Relaxed surfaces of Y4Ge4CaTe (Pmmn)

Miller indices refer to the conventional cell with roughly a = 4.3 Å, b = 4.0 Å, c = 27.9 Å. A slab's termination, or an adsorbate's site, needn't be the most stable one. Unless it was free, the lattice is the bulk crystal's, which may come from another functional.

A (001) slab (2 Ca, 8 Ge, 2 Te and 8 Y atoms), relaxed in r2SCAN:
20
Lattice="4.0409 0 0 0 4.3296 0 0 0 40.2868" pbc="T T F"
Te 3.031 3.247 7.561
Ca 1.01 1.082 8.097
Y 3.031 3.247 10.698
Ge 1.01 1.082 11.173
Ge 3.031 1.082 13.052
Y 1.01 3.247 13.597
Y 3.031 1.082 15.999
Ge 1.01 3.247 16.561
Ge 3.031 3.247 18.384
Y 1.01 1.082 18.944
Y 3.031 3.247 21.343
Ge 1.01 1.082 21.903
Ge 3.031 1.082 23.726
Y 1.01 3.247 24.288
Y 3.031 1.082 26.69
Ge 1.01 3.247 27.235
Ge 3.031 3.247 29.113
Y 1.01 1.082 29.589
Ca 3.031 3.247 32.189
Te 1.01 1.082 32.725
